Relaxed structures from a DFT study of gaseous NiCl2(NH3); name: amminedichloronickel

They can include metastable forms and fragments. An ion may have rearranged or come apart. Learned potentials proposed many of the starting structures.

The neutral form of NiCl2(NH3) (2 Cl, 3 H, 1 N and 1 Ni atoms, triplet), relaxed in ωB97X-D3(BJ):
7
pbc="F F F"
Ni -1.098 0.219 0.462
Cl -1.71 -1.779 0.907
Cl -1.192 2.341 0.237
N 0.76 -0.144 -0.304
H 1.385 -0.482 0.42
H 0.708 -0.861 -1.021
H 1.147 0.706 -0.702

The cation of NiCl2(NH3) (2 Cl, 3 H, 1 N and 1 Ni atoms, charge +1, doublet), relaxed in ωB97X-D3(BJ):
7
pbc="F F F"
Ni -1.029 0.064 -0.206
Cl -2.003 -1.027 1.377
Cl -1.777 1.568 1.146
N 0.917 -0.126 -0.55
H 1.406 -0.078 0.345
H 1.179 -1.014 -0.977
H 1.308 0.612 -1.135

The anion of NiCl2(NH3) (2 Cl, 3 H, 1 N and 1 Ni atoms, charge -1, doublet), relaxed in ωB97X-D3(BJ):
7
pbc="F F F"
Ni -1.127 0.048 0.509
Cl -1.575 -2.098 0.957
Cl -1.311 2.29 0.337
N 0.781 -0.061 -0.35
H 1.448 -0.437 0.312
H 0.772 -0.641 -1.179
H 1.013 0.897 -0.585

The neutral form of NiCl(NH3) (1 Cl, 3 H, 1 N and 1 Ni atoms, doublet), relaxed in ωB97X-D3(BJ):
6
pbc="F F F"
Ni -1.137 0.114 0.162
Cl -3.162 0.359 0.653
N 0.803 -0.09 -0.162
H 1.299 0.765 0.073
H 1.013 -0.307 -1.132
H 1.185 -0.841 0.406

The cation of NiCl(NH3) (1 Cl, 3 H, 1 N and 1 Ni atoms, charge +1, triplet), relaxed in ωB97X-D3(BJ):
6
pbc="F F F"
Ni -1.096 0.364 0.346
Cl -3.11 0.178 0.578
N 0.777 -0.068 -0.154
H 1.436 0.689 0.037
H 0.862 -0.277 -1.149
H 1.131 -0.887 0.342

The anion of NiCl(NH3) (1 Cl, 3 H, 1 N and 1 Ni atoms, charge -1, singlet), relaxed in ωB97X-D3(BJ):
6
pbc="F F F"
Ni -1.118 0.121 0.204
Cl -3.246 0.351 0.592
N 0.811 -0.088 -0.148
H 1.332 0.766 0.064
H 0.998 -0.316 -1.127
H 1.223 -0.836 0.415
